Relaxed structures from a DFT study of interstitial O in a stack of amorphous HfO2 between W(110) electrodes

They can include metastable forms and reference structures, such as a clean host or a free molecule. Learned potentials proposed many of the starting structures, and made any amorphous part.

A periodic cell (Hf52O105W80), relaxed in r2SCAN:
237
Lattice="10.3903 0 0 -0.9665 10.9352 0 0.1414 0.2053 28.308" pbc="T T T"
W 7.899 0.408 0.143
W 2.574 1.813 0.128
W -0.095 2.593 0.138
W 4.932 3.87 0.085
W 7.389 5.828 0.121
W 1.81 10.057 0.102
W 5.187 1.142 0.177
W 4.449 9.373 0.156
W 6.131 4.89 2.249
W 3.476 5.601 2.232
W 0.817 6.284 2.177
W 8.573 6.957 2.236
W 5.889 7.625 2.226
W 0.55 9.013 2.191
W 3.961 0.125 2.33
W 1.303 0.803 2.29
W 9.032 1.473 2.286
W 6.402 2.18 2.295
W 3.739 2.872 2.298
W 1.059 3.545 2.275
W 8.8 4.213 2.288
W 3.21 8.3 2.264
W 8.311 9.66 2.25
W 5.658 10.353 2.304
W 7.845 0.455 4.516
W 5.174 1.144 4.538
W 2.503 1.838 4.526
W -0.13 2.498 4.523
W 7.594 3.191 4.517
W 4.935 3.873 4.522
W 2.273 4.57 4.491
W -0.38 5.24 4.497
W 7.343 5.921 4.475
W 4.69 6.603 4.487
W 2.014 7.306 4.486
W -0.635 7.976 4.477
W 7.103 8.651 4.482
W 4.439 9.337 4.5
W 1.765 10.036 4.515
W -0.876 10.706 4.521
W 3.928 0.148 6.743
W 8.827 4.189 6.691
W 0.821 6.287 6.716
W 8.532 6.953 6.707
W 5.877 7.61 6.688
W 3.183 8.317 6.734
W 5.66 10.349 6.713
W 1.302 0.821 6.803
W 9.03 1.494 6.797
W 6.418 2.139 6.776
W 3.729 2.86 6.796
W 1.106 3.532 6.774
W 6.149 4.867 6.767
W 3.457 5.599 6.754
W 0.566 9.014 6.766
W 8.289 9.698 6.767
W 7.417 5.785 8.825
W 4.434 9.404 8.826
W 5.182 1.085 8.914
W -0.325 5.277 8.869
W 4.584 6.723 8.938
W 9.634 7.902 8.884
W -0.036 2.638 8.99
W 4.957 3.761 8.969
W 2.315 4.767 8.961
W 6.981 8.64 8.974
W 1.771 10.101 9.037
W -0.838 10.774 8.956
W 7.808 0.392 9.089
W 7.644 3.21 9.141
W 1.973 7.426 9.083
W 2.542 1.802 9.161
O 6.296 6.796 10.117
O 4.215 5.132 10.289
O 4.303 2.172 10.475
O 8.275 8.499 10.608
O 1.787 8.799 10.745
O 1.112 2.329 10.833
O 8.011 0.406 11.127
O 7.619 2.984 11.14
O -0.747 10.883 11.258
Hf -0.23 8.865 11.424
Hf 9.399 1.865 11.562
Hf 0.419 5.278 11.646
Hf 3.796 9.198 11.577
Hf 6.05 1.728 11.735
Hf 5.463 5.839 11.931
Hf 6.906 9.388 12.035
Hf 1.934 0.946 12.236
O 2.285 5.358 12.226
O 5.471 7.968 12.229
O 5.1 10.564 12.341
O 7.297 5.618 12.396
O -0.06 7.062 12.385
O 5.468 3.709 12.548
O 9.739 3.76 12.544
O 2.582 10.654 12.499
O 2.987 8.048 13.094
O 8.75 8.824 13.096
O 7.542 1.902 13.319
O 0.083 1.439 13.404
O 2.437 2.527 13.393
Hf 7.653 3.98 13.51
O 0.492 10.185 13.569
O 5.055 1.543 13.773
O 4.57 5.696 13.932
O 7.069 10.307 13.855
Hf 2.455 6.235 14.012
O 0.451 5.383 14.112
Hf 4.222 3.298 14.271
Hf 9.563 7.204 14.346
Hf 2.291 9.503 14.271
Hf 0.642 3.38 14.406
Hf 9.017 10.565 14.435
Hf 6.563 0.545 14.644
O 8.18 5.804 14.806
O 1.169 7.738 14.783
O 9.034 3.399 15.011
O 6.215 3.852 15.076
O 2.523 4.415 15.097
O 4.194 9.998 15.138
O 9.094 8.872 15.629
Hf 5.462 6.11 15.811
O 3.483 7.206 15.825
O 6.14 8.039 15.917
O 8.635 0.305 15.986
O 0.827 0.741 16.076
O 3.482 2.17 16.079
O 1.772 9.62 16.277
O -0.311 6.557 16.434
O 6.354 1.436 16.526
O 0.501 3.638 16.534
Hf 9.06 4.858 16.503
O 4.528 4.518 16.728
Hf 4.316 8.808 16.844
O 7.024 5.317 17.047
Hf 1.338 7.609 16.961
Hf 7.598 9.155 16.969
Hf 2.659 0.669 17.108
Hf 6.203 3.359 17.175
Hf 2.547 3.994 17.226
Hf 9.738 1.428 17.27
O 8.378 3.018 17.588
O 2.056 5.898 17.805
O 5.837 9.78 17.793
O 3.4 10.605 17.794
O 5.097 6.853 17.982
O 1.917 2.297 18.165
O 7.856 7.752 18.319
O 8.462 10.539 18.287
O 3 8.219 18.432
Hf 6.022 0.601 18.459
O 5.129 2.398 18.644
O 0.471 8.244 18.624
O 9.004 5.414 18.761
Hf 6.711 6.128 19.003
O 3.476 4.356 19.149
O 1.237 11.066 19.15
O 9.902 1.743 19.387
O 6.742 4.108 19.396
Hf 3.383 6.387 19.468
Hf 9.437 7.371 19.624
Hf 8.921 3.598 19.679
Hf 2.615 9.743 19.738
O 7.438 1.013 19.82
O 0.652 3.856 19.937
Hf 1.585 1.939 20.159
O 4.188 10.89 20.216
Hf 8.186 10.858 20.315
Hf 4.86 3.621 20.42
O 5.169 5.939 20.461
O 9.126 9.079 20.684
O 7.547 6.892 20.792
O 3.437 2.112 20.99
O 3.935 8.287 21.047
O 2.334 5.982 21.073
O -0.228 6.533 21.259
O 6.537 9.678 21.332
O 0.585 0.43 21.366
O 9.024 4.298 21.484
O 1.64 9.476 21.493
Hf 6.477 0.614 21.704
O 6.17 2.603 21.735
Hf 0.877 4.862 21.697
Hf 5.778 7.772 21.762
O 8.545 1.141 22.095
O 1.305 2.813 22.245
O 4.231 4.075 22.416
Hf -0.224 9.348 22.398
O 4.676 0.214 22.747
Hf 8.531 5.937 22.68
Hf 10.26 1.489 23.032
O 6.474 6.149 23.009
Hf 3.114 9.24 22.986
Hf 3.486 2.175 23.125
O 9.247 7.788 23.271
Hf 5.989 4.08 23.455
O 4.968 8.493 23.498
O 0.025 5.303 23.624
O 7.957 4.079 23.725
O 9.17 10.521 23.756
O 1.165 8.789 23.862
O 2.092 0.966 24.12
O 5.293 2.285 24.306
O 10.178 2.538 24.722
O 2.837 3.493 24.727
Hf 0.244 7.083 24.819
O 2.148 6.48 24.851
O 6.359 10.861 24.9
O 3.144 9.673 24.972
O 8.635 6.146 25.099
O 5.483 4.833 25.235
Hf 9.151 4.159 25.43
Hf 1.152 10.167 25.604
Hf 3.493 5.326 25.666
Hf 5.008 9.197 25.65
Hf 8.226 10.141 25.674
Hf 6.431 1.51 25.813
Hf 1.565 2.34 25.845
O 7.034 8.477 25.804
Hf 6.723 6.436 25.881
O -0.481 8.815 25.87
O 4.73 7.122 26.005
O 7.684 3.031 26.138
O 0.451 0.387 26.187
O 2.887 0.855 26.697
O 0.501 4.131 26.695
O 4.475 10.949 26.784
O 0.478 6.874 26.999
W 7.748 3.333 28.239
W 4.754 6.895 28.244
W -0.529 8.289 28.176
W 2.498 4.657 28.284
W -0.26 5.432 28.287
W 2.154 7.482 28.274
W 7.218 8.805 28.273
W -0.763 11.038 28.276

A periodic cell (Hf52O105W80), relaxed in r2SCAN:
237
Lattice="10.3903 0 0 -0.9665 10.9352 0 0.1414 0.2053 28.308" pbc="T T T"
W 7.898 0.41 0.143
W 2.573 1.815 0.128
W -0.096 2.596 0.138
W 4.929 3.871 0.086
W 7.387 5.83 0.121
W 1.809 10.058 0.103
W 5.186 1.143 0.178
W 4.448 9.375 0.157
W 6.129 4.891 2.25
W 3.474 5.603 2.233
W 0.815 6.285 2.177
W 8.571 6.959 2.237
W 5.888 7.627 2.227
W 0.548 9.014 2.192
W 3.96 0.127 2.331
W 1.301 0.805 2.291
W 9.03 1.475 2.287
W 6.401 2.182 2.295
W 3.738 2.874 2.299
W 1.058 3.547 2.275
W 8.798 4.215 2.29
W 3.209 8.302 2.265
W 8.309 9.662 2.251
W 5.656 10.355 2.305
W 7.844 0.457 4.516
W 5.173 1.145 4.539
W 2.502 1.84 4.527
W -0.132 2.5 4.523
W 7.593 3.193 4.517
W 4.934 3.875 4.523
W 2.271 4.572 4.492
W -0.381 5.242 4.498
W 7.342 5.923 4.476
W 4.688 6.605 4.487
W 2.012 7.308 4.486
W -0.636 7.978 4.478
W 7.102 8.653 4.483
W 4.438 9.339 4.501
W 1.763 10.037 4.516
W -0.877 10.708 4.521
W 3.927 0.15 6.744
W 8.826 4.191 6.691
W 0.82 6.289 6.717
W 8.531 6.955 6.707
W 5.876 7.612 6.689
W 3.182 8.319 6.735
W 5.658 10.351 6.715
W 1.301 0.823 6.804
W 9.028 1.496 6.798
W 6.417 2.141 6.777
W 3.729 2.862 6.796
W 1.104 3.534 6.775
W 6.147 4.869 6.768
W 3.456 5.601 6.755
W 0.565 9.017 6.767
W 8.288 9.7 6.767
W 7.416 5.787 8.826
W 4.433 9.406 8.827
W 5.181 1.087 8.915
W -0.325 5.279 8.869
W 4.583 6.725 8.938
W 9.633 7.904 8.885
W -0.037 2.64 8.991
W 4.956 3.763 8.97
W 2.314 4.769 8.962
W 6.98 8.642 8.974
W 1.771 10.103 9.037
W -0.84 10.776 8.957
W 7.808 0.394 9.089
W 7.643 3.212 9.142
W 1.973 7.429 9.084
W 2.541 1.804 9.162
O 6.295 6.798 10.117
O 4.215 5.135 10.29
O 4.301 2.175 10.475
O 8.274 8.502 10.608
O 1.786 8.802 10.747
O 1.111 2.33 10.833
O 8.011 0.407 11.128
O 7.618 2.986 11.141
O -0.748 10.884 11.257
Hf -0.232 8.866 11.426
Hf 9.398 1.867 11.563
Hf 0.419 5.28 11.647
Hf 3.795 9.2 11.578
Hf 6.05 1.729 11.736
Hf 5.461 5.841 11.932
Hf 6.905 9.391 12.037
Hf 1.933 0.947 12.237
O 2.283 5.359 12.227
O 5.47 7.97 12.23
O 5.1 10.566 12.342
O 7.296 5.619 12.397
O -0.061 7.064 12.387
O 5.466 3.71 12.548
O 9.738 3.761 12.544
O 2.582 10.656 12.501
O 2.986 8.049 13.094
O 8.748 8.826 13.096
O 7.541 1.904 13.321
O 0.082 1.441 13.404
O 2.438 2.528 13.393
Hf 7.653 3.982 13.511
O 0.491 10.185 13.568
O 5.054 1.545 13.775
O 4.57 5.697 13.932
O 7.069 10.309 13.857
Hf 2.454 6.236 14.014
O 0.45 5.384 14.115
Hf 4.222 3.3 14.27
Hf 9.562 7.206 14.348
Hf 2.29 9.504 14.272
Hf 0.642 3.383 14.405
Hf 9.017 10.568 14.437
Hf 6.562 0.547 14.646
O 8.178 5.806 14.807
O 1.168 7.738 14.784
O 9.033 3.401 15.01
O 6.214 3.854 15.076
O 2.523 4.415 15.097
O 4.192 10 15.139
O 9.093 8.874 15.63
Hf 5.464 6.109 15.812
O 3.482 7.207 15.825
O 6.14 8.04 15.918
O 8.636 0.308 15.989
O 0.826 0.739 16.075
O 3.478 2.172 16.084
O 1.77 9.62 16.277
O -0.312 6.559 16.436
O 6.353 1.437 16.528
O 0.501 3.64 16.532
Hf 9.06 4.859 16.504
O 4.528 4.519 16.729
Hf 4.316 8.807 16.844
O 7.024 5.317 17.048
Hf 1.339 7.609 16.962
Hf 7.598 9.156 16.97
Hf 2.656 0.667 17.109
Hf 6.203 3.36 17.177
Hf 2.546 3.99 17.226
Hf 9.741 1.429 17.273
O 8.379 3.018 17.589
O 2.056 5.896 17.803
O 5.837 9.781 17.793
O 3.398 10.603 17.795
O 5.098 6.853 17.983
O 1.905 2.295 18.163
O 7.856 7.753 18.321
O 8.464 10.539 18.289
O 3.002 8.217 18.432
Hf 6.018 0.601 18.46
O 5.127 2.399 18.645
O 0.475 8.243 18.629
O 9.003 5.415 18.763
Hf 6.71 6.128 19.004
O 3.473 4.352 19.149
O 1.236 11.066 19.152
O 9.899 1.743 19.392
O 6.741 4.108 19.397
Hf 3.382 6.384 19.466
Hf 9.436 7.372 19.625
Hf 8.92 3.599 19.68
Hf 2.612 9.74 19.739
O 7.435 1.01 19.821
O 0.651 3.857 19.938
Hf 1.583 1.938 20.161
O 4.184 10.889 20.218
Hf 8.184 10.858 20.316
Hf 4.859 3.622 20.421
O 5.167 5.936 20.461
O 9.125 9.079 20.686
O 7.545 6.891 20.793
O 3.435 2.112 20.992
O 3.934 8.286 21.049
O 2.332 5.982 21.072
O -0.23 6.531 21.259
O 6.535 9.676 21.335
O 0.583 0.43 21.368
O 9.023 4.297 21.486
O 1.638 9.476 21.494
Hf 6.474 0.612 21.704
O 6.168 2.602 21.736
Hf 0.876 4.862 21.698
Hf 5.776 7.772 21.764
O 8.542 1.14 22.096
O 1.302 2.813 22.247
O 4.229 4.075 22.419
Hf -0.226 9.349 22.4
O 4.674 0.213 22.749
Hf 8.53 5.937 22.681
Hf 10.257 1.49 23.033
O 6.473 6.148 23.01
Hf 3.112 9.239 22.988
Hf 3.485 2.175 23.126
O 9.246 7.788 23.273
Hf 5.988 4.08 23.457
O 4.966 8.493 23.5
O 0.024 5.304 23.625
O 7.956 4.079 23.727
O 9.168 10.522 23.758
O 1.163 8.789 23.864
O 2.091 0.966 24.122
O 5.292 2.285 24.307
O 10.177 2.538 24.724
O 2.836 3.493 24.728
Hf 0.243 7.083 24.82
O 2.146 6.481 24.852
O 6.357 10.861 24.9
O 3.142 9.672 24.974
O 8.634 6.146 25.101
O 5.481 4.834 25.237
Hf 9.151 4.159 25.432
Hf 1.151 10.167 25.605
Hf 3.491 5.326 25.667
Hf 5.007 9.197 25.652
Hf 8.224 10.142 25.676
Hf 6.432 1.51 25.814
Hf 1.563 2.339 25.846
O 7.032 8.478 25.806
Hf 6.722 6.437 25.881
O -0.483 8.815 25.872
O 4.728 7.123 26.007
O 7.68 3.035 26.139
O 0.45 0.387 26.188
O 2.886 0.856 26.698
O 0.502 4.134 26.697
O 4.473 10.951 26.785
O 0.477 6.875 27
W 7.747 3.335 28.24
W 4.752 6.896 28.245
W -0.53 8.291 28.176
W 2.495 4.658 28.284
W -0.263 5.434 28.289
W 2.153 7.484 28.275
W 7.216 8.808 28.275
W -0.765 11.04 28.277

A periodic cell (Hf52O105W80), relaxed in r2SCAN:
237
Lattice="10.3903 0 0 -0.9665 10.9352 0 0.1414 0.2053 28.308" pbc="T T T"
W 4.957 3.946 0.041
W 7.925 0.486 0.093
W 5.209 1.22 0.138
W 2.603 1.892 0.088
W -0.068 2.674 0.104
W 7.416 5.903 0.077
W 4.469 9.448 0.12
W 1.83 10.138 0.065
W 0.845 6.366 2.13
W 0.58 9.098 2.147
W 9.062 1.562 2.246
W 6.439 2.262 2.245
W 1.091 3.627 2.235
W 6.162 4.972 2.2
W 3.506 5.687 2.188
W 8.601 7.042 2.189
W 5.92 7.705 2.176
W 3.238 8.387 2.219
W 8.342 9.748 2.2
W 3.992 0.212 2.289
W 1.33 0.89 2.25
W 3.768 2.958 2.253
W 8.832 4.297 2.251
W 5.693 10.438 2.251
W 2.295 4.659 4.438
W -0.348 5.321 4.449
W 7.373 6.008 4.423
W 4.717 6.682 4.432
W 2.04 7.387 4.437
W -0.605 8.059 4.418
W 7.134 8.739 4.423
W 4.472 9.418 4.445
W 7.875 0.549 4.468
W 5.208 1.225 4.477
W 2.534 1.922 4.488
W -0.098 2.582 4.493
W 7.629 3.283 4.478
W 4.976 3.957 4.464
W 1.793 10.12 4.473
W -0.835 10.795 4.471
W 8.561 7.012 6.61
W 5.911 7.686 6.638
W 5.695 10.439 6.63
W 3.967 0.212 6.695
W 6.464 2.249 6.743
W 3.766 2.946 6.682
W 1.114 3.618 6.723
W 8.861 4.297 6.689
W 6.197 4.959 6.744
W 3.507 5.679 6.685
W 0.857 6.379 6.664
W 3.235 8.403 6.681
W 0.612 9.094 6.713
W 8.341 9.793 6.678
W 1.341 0.897 6.814
W 9.08 1.579 6.758
W 9.619 7.938 8.737
W 5.279 1.19 8.761
W 2.322 4.711 8.826
W 7.072 8.746 8.771
W 4.506 9.445 8.787
W 4.849 3.954 8.908
W -0.356 5.31 8.906
W 7.386 5.9 8.867
W 4.65 6.755 8.861
W -0.867 10.768 8.948
W 7.861 0.438 9.041
W 2.629 1.959 9.023
W 2.051 7.38 8.975
W 1.868 10.044 8.99
W -0.03 2.695 9.053
W 7.791 3.215 9.131
O 5.714 5.485 10.174
O 2.469 0.554 10.405
O 4.579 2.285 10.358
O 8.128 8.204 10.509
O 1.687 8.645 10.686
O 7.947 0.379 11.094
O 0.79 2.522 11.14
O 7.468 2.966 11.076
Hf -0.323 8.485 11.322
O -0.745 10.59 11.301
Hf 3.633 8.913 11.512
Hf 6.025 1.557 11.706
Hf 9.254 1.866 11.687
Hf 0.614 4.76 11.679
Hf 6.757 9.238 11.789
O 5.394 7.754 12.041
O 4.95 10.343 11.956
Hf 5.265 5.655 12.178
Hf 1.805 0.704 12.346
O 2.524 5.131 12.312
O -0.011 6.681 12.329
O 5.39 3.585 12.629
O 7.094 5.595 12.643
O 2.486 10.378 12.57
O 9.479 3.704 12.694
O 8.701 8.522 13.003
O 2.992 7.821 13.15
O 7.542 1.792 13.275
O 10.328 1.248 13.448
O 2.352 2.303 13.526
O 5.088 1.313 13.644
Hf 7.569 3.885 13.588
O 6.871 10.12 13.634
O 0.459 10.122 13.821
Hf 2.417 6.026 14.105
O 0.546 5.075 14.157
O 4.501 5.538 14.185
Hf 8.848 10.239 14.215
Hf 4.173 3.042 14.345
Hf 9.576 6.936 14.283
Hf 2.29 9.334 14.302
Hf 6.587 0.451 14.675
Hf 0.667 3.065 14.7
O 8.296 5.46 14.844
O 1.106 7.603 14.777
O 6.176 3.5 15.118
O 4.2 9.928 15.152
O 9.072 2.978 15.337
O 2.519 4.163 15.297
O 8.976 8.649 15.534
O 7.69 10.977 15.772
O 6.051 8.007 15.938
O 3.834 1.836 15.981
Hf 5.283 6.136 16.033
O 3.349 7.167 15.952
O 0.852 1.163 16.173
O 1.832 9.573 16.338
O -0.32 6.444 16.413
O 6.639 1.287 16.621
Hf 9.053 4.769 16.649
O 0.481 3.744 16.805
O 4.466 4.426 16.864
Hf 4.188 8.852 16.931
Hf 7.552 9.045 16.944
Hf 1.24 7.605 16.99
Hf 2.703 0.685 17.111
Hf 9.457 1.463 17.061
Hf 6.148 3.271 17.147
O 6.917 5.257 17.075
Hf 2.48 4.193 17.454
O 8.24 3.043 17.744
O 5.779 9.617 17.888
O 3.473 10.672 17.876
O 4.991 6.844 18.034
O 1.95 6.016 18.08
O 8.18 10.605 18.205
O 2.352 2.386 18.253
O 7.797 7.676 18.326
O 0.198 8.332 18.439
Hf 6.22 0.53 18.53
O 2.89 8.314 18.578
O 5.21 2.301 18.664
O 8.963 5.367 18.803
Hf 6.663 6.104 19.074
O 1.211 11.06 19.114
O 10.006 1.739 19.21
O 3.595 4.525 19.325
O 6.717 4.149 19.606
Hf 9.399 7.357 19.632
Hf 8.919 3.529 19.733
Hf 3.387 6.553 19.685
Hf 2.701 9.909 19.814
O 7.533 1.186 19.916
O 0.696 3.852 19.935
Hf 1.609 1.957 20.116
O 4.347 10.946 20.294
Hf 8.253 10.928 20.262
Hf 4.872 3.433 20.41
O 5.226 6.269 20.546
O 9.152 9.124 20.629
O 7.619 6.904 20.83
O 3.475 1.986 20.99
O 3.932 8.409 21.12
O -0.171 6.551 21.23
O 0.613 0.473 21.324
O 2.369 6.055 21.273
O 6.625 9.737 21.318
O 9.098 4.302 21.511
O 1.651 9.566 21.506
Hf 0.906 4.869 21.727
Hf 6.583 0.63 21.828
O 6.203 2.591 21.834
Hf 5.844 7.854 21.793
O 8.639 1.194 22.114
O 1.394 2.832 22.228
O 4.247 4.057 22.357
Hf -0.216 9.376 22.36
Hf 8.555 5.965 22.663
O 4.708 0.244 22.8
Hf 10.36 1.517 23.038
O 6.505 6.229 23.048
Hf 3.117 9.272 23.004
Hf 3.526 2.179 23.129
O 9.269 7.816 23.237
Hf 5.988 4.134 23.435
O 4.994 8.568 23.519
O 0.046 5.332 23.628
O 7.952 4.142 23.718
O 9.206 10.541 23.733
O 1.161 8.838 23.851
O 2.088 1.004 24.097
O 5.302 2.354 24.331
O 10.2 2.606 24.693
O 2.856 3.541 24.705
O 2.168 6.541 24.815
Hf 0.263 7.135 24.795
O 6.367 10.923 24.798
O 3.134 9.689 24.998
O 8.663 6.209 25.081
O 5.487 4.887 25.22
Hf 9.176 4.223 25.406
Hf 3.503 5.38 25.637
Hf 5.02 9.254 25.626
Hf 1.149 10.215 25.588
Hf 8.229 10.211 25.636
Hf 6.48 1.56 25.787
Hf 1.579 2.404 25.826
Hf 6.737 6.493 25.832
O 7.051 8.544 25.781
O -0.482 8.869 25.862
O 4.747 7.182 25.976
O 7.71 3.097 26.117
O 0.456 0.453 26.153
O 2.898 0.917 26.661
O 0.533 4.21 26.663
O 4.496 11.018 26.745
O 0.512 6.946 26.964
W -0.503 8.37 28.12
W 7.774 3.417 28.2
W 2.521 4.734 28.247
W 4.777 6.974 28.2
W 2.184 7.566 28.235
W 7.237 8.881 28.224
W -0.741 11.12 28.241
W -0.231 5.512 28.254

A periodic cell (Hf52O105W80), relaxed in r2SCAN:
237
Lattice="10.3903 0 0 -0.9665 10.9352 0 0.1414 0.2053 28.308" pbc="T T T"
W 7.879 0.47 0.12
W 2.556 1.866 0.11
W -0.113 2.65 0.116
W 4.912 3.921 0.066
W 7.373 5.885 0.105
W 4.428 9.426 0.137
W 1.787 10.109 0.09
W 5.166 1.196 0.157
W 6.116 4.95 2.224
W 3.459 5.666 2.206
W 0.801 6.345 2.15
W 8.557 7.025 2.214
W 5.874 7.687 2.202
W 3.194 8.367 2.24
W 0.534 9.078 2.172
W 8.293 9.728 2.223
W 3.948 0.194 2.313
W 1.282 0.87 2.271
W 9.011 1.54 2.267
W 6.389 2.243 2.275
W 3.722 2.936 2.274
W 1.042 3.606 2.251
W 8.786 4.278 2.27
W 5.643 10.418 2.278
W 7.324 5.989 4.447
W 4.673 6.666 4.447
W -0.657 8.046 4.442
W 7.821 0.529 4.501
W 5.155 1.21 4.514
W 2.486 1.902 4.505
W -0.154 2.565 4.511
W 7.571 3.253 4.509
W 4.92 3.936 4.485
W 2.247 4.638 4.459
W -0.402 5.303 4.468
W 1.99 7.375 4.453
W 7.083 8.727 4.454
W 4.424 9.406 4.471
W 1.747 10.105 4.49
W -0.888 10.776 4.496
W 3.916 0.208 6.738
W 3.717 2.917 6.741
W 1.076 3.593 6.738
W 8.795 4.273 6.7
W 6.152 4.932 6.731
W 3.461 5.671 6.7
W 0.794 6.369 6.676
W 8.515 7.01 6.653
W 5.864 7.679 6.658
W 3.172 8.392 6.673
W 0.559 9.081 6.736
W 8.285 9.771 6.725
W 5.636 10.444 6.689
W 1.295 0.889 6.784
W 9.014 1.562 6.793
W 6.399 2.209 6.79
W 2.21 4.781 8.837
W 7.31 5.885 8.842
W 4.606 6.795 8.819
W 9.591 7.917 8.831
W 7.053 8.732 8.847
W 4.481 9.409 8.784
W 4.939 3.847 8.902
W 9.956 5.297 8.871
W -0.794 10.808 8.948
W 5.125 1.119 9
W -0.069 2.673 8.981
W 2.012 7.382 8.992
W 1.765 10.067 8.959
W 7.793 0.446 9.085
W 2.577 1.944 9.222
W 7.646 3.182 9.213
O 3.309 3.703 10.091
O 5.584 5.522 10.125
O 8.208 8.444 10.588
O 1.792 8.744 10.692
O 1.105 2.305 10.834
O 3.963 1.415 10.888
O 8.093 0.338 11.119
O 7.592 2.948 11.181
Hf -0.221 8.775 11.349
O -0.603 10.831 11.256
Hf 3.8 9.045 11.534
Hf 9.455 1.814 11.562
Hf 0.549 5.19 11.648
Hf 5.958 1.659 11.785
Hf 6.918 9.349 12.011
Hf 5.4 5.73 12.147
O 5.54 7.828 12.084
Hf 2.126 0.894 12.18
O 2.439 5.356 12.241
O -0.03 6.966 12.341
O 5.104 10.446 12.26
O 5.343 3.609 12.538
O 9.762 3.721 12.549
O 7.231 5.562 12.506
O 2.605 10.41 12.514
O 3.094 7.928 13.128
O 8.837 8.796 13.067
O 7.513 1.828 13.334
O 0.061 1.405 13.415
O 2.448 2.453 13.425
Hf 7.715 3.881 13.542
O 0.584 10.268 13.703
O 5.046 1.422 13.809
O 7.083 10.223 13.843
O 0.52 5.299 14.071
O 4.57 5.591 14.085
Hf 2.476 6.157 14.066
Hf 9.599 7.143 14.32
Hf 2.342 9.411 14.283
Hf 4.227 3.189 14.365
Hf 0.664 3.283 14.425
Hf 9.067 10.524 14.419
Hf 6.611 0.479 14.683
O 8.259 5.715 14.807
O 1.182 7.688 14.765
O 9.062 3.31 15.04
O 6.258 3.714 15.08
O 2.521 4.319 15.144
O 4.227 9.941 15.16
O 9.096 8.803 15.615
Hf 5.444 6.089 15.919
O 3.463 7.172 15.879
O 6.134 8.006 15.931
O 8.64 0.247 15.962
O 0.829 0.711 16.113
O 3.518 2.073 16.092
O 1.829 9.55 16.314
O -0.263 6.489 16.412
Hf 9.086 4.811 16.523
O 6.393 1.363 16.566
O 0.504 3.581 16.575
O 4.538 4.424 16.74
Hf 4.3 8.797 16.877
Hf 1.354 7.565 16.973
Hf 7.607 9.109 16.957
Hf 2.662 0.606 17.127
O 7.031 5.271 17.053
Hf 6.231 3.296 17.183
Hf 9.716 1.388 17.261
Hf 2.55 3.965 17.271
O 8.376 2.985 17.607
O 2.061 5.858 17.848
O 5.844 9.722 17.825
O 3.418 10.576 17.838
O 5.098 6.791 17.993
O 1.991 2.261 18.197
O 7.864 7.705 18.311
O 8.435 10.511 18.285
Hf 6.054 0.556 18.498
O 3.005 8.184 18.473
O 0.459 8.211 18.605
O 5.162 2.355 18.664
O 9.015 5.38 18.767
Hf 6.728 6.087 19.026
O 3.506 4.336 19.176
O 1.239 11.018 19.17
O 9.928 1.711 19.372
O 6.764 4.079 19.427
Hf 3.393 6.363 19.511
Hf 9.442 7.349 19.629
Hf 8.943 3.563 19.692
Hf 2.643 9.721 19.767
O 7.459 1.01 19.853
O 0.669 3.826 19.945
Hf 1.605 1.908 20.169
Hf 8.2 10.844 20.32
O 4.217 10.862 20.257
Hf 4.884 3.578 20.43
O 5.191 5.933 20.48
O 9.14 9.065 20.676
O 7.564 6.871 20.799
O 3.457 2.079 21.001
O 2.342 5.959 21.107
O 3.94 8.264 21.06
O -0.216 6.511 21.257
O 6.56 9.662 21.345
O 0.595 0.415 21.373
O 9.045 4.276 21.492
O 1.648 9.459 21.508
Hf 6.5 0.595 21.749
Hf 0.88 4.838 21.712
O 6.184 2.579 21.765
Hf 5.787 7.766 21.774
O 8.568 1.133 22.105
O 1.327 2.799 22.25
O 4.241 4.063 22.409
Hf -0.22 9.346 22.397
Hf 8.535 5.93 22.676
O 4.68 0.208 22.774
Hf 10.281 1.484 23.043
O 6.479 6.162 23.021
Hf 3.112 9.233 23.008
Hf 3.494 2.17 23.132
O 9.252 7.783 23.26
Hf 5.985 4.085 23.466
O 4.97 8.503 23.503
O 0.022 5.301 23.633
O 7.953 4.094 23.72
O 9.17 10.515 23.755
O 1.151 8.804 23.876
O 2.077 0.975 24.116
O 5.286 2.301 24.319
O 10.166 2.558 24.716
O 2.832 3.51 24.718
O 2.144 6.502 24.822
Hf 0.237 7.098 24.813
O 6.345 10.881 24.858
O 3.128 9.671 24.985
O 8.63 6.165 25.094
O 5.469 4.857 25.234
Hf 9.151 4.182 25.428
Hf 5.003 9.225 25.649
Hf 1.134 10.185 25.608
Hf 3.482 5.35 25.652
Hf 8.21 10.171 25.663
Hf 6.447 1.525 25.809
Hf 1.553 2.366 25.836
O 7.025 8.505 25.796
Hf 6.714 6.462 25.865
O -0.504 8.837 25.874
O 4.721 7.15 25.995
O 7.654 3.089 26.127
O 0.434 0.416 26.172
O 2.867 0.887 26.687
O 0.51 4.19 26.681
O 4.451 10.992 26.761
O 0.478 6.92 26.986
W -0.545 8.344 28.145
W 7.73 3.395 28.215
W 4.736 6.946 28.221
W 2.473 4.706 28.259
W -0.278 5.486 28.272
W 2.138 7.54 28.255
W 7.195 8.862 28.253
W -0.786 11.096 28.26
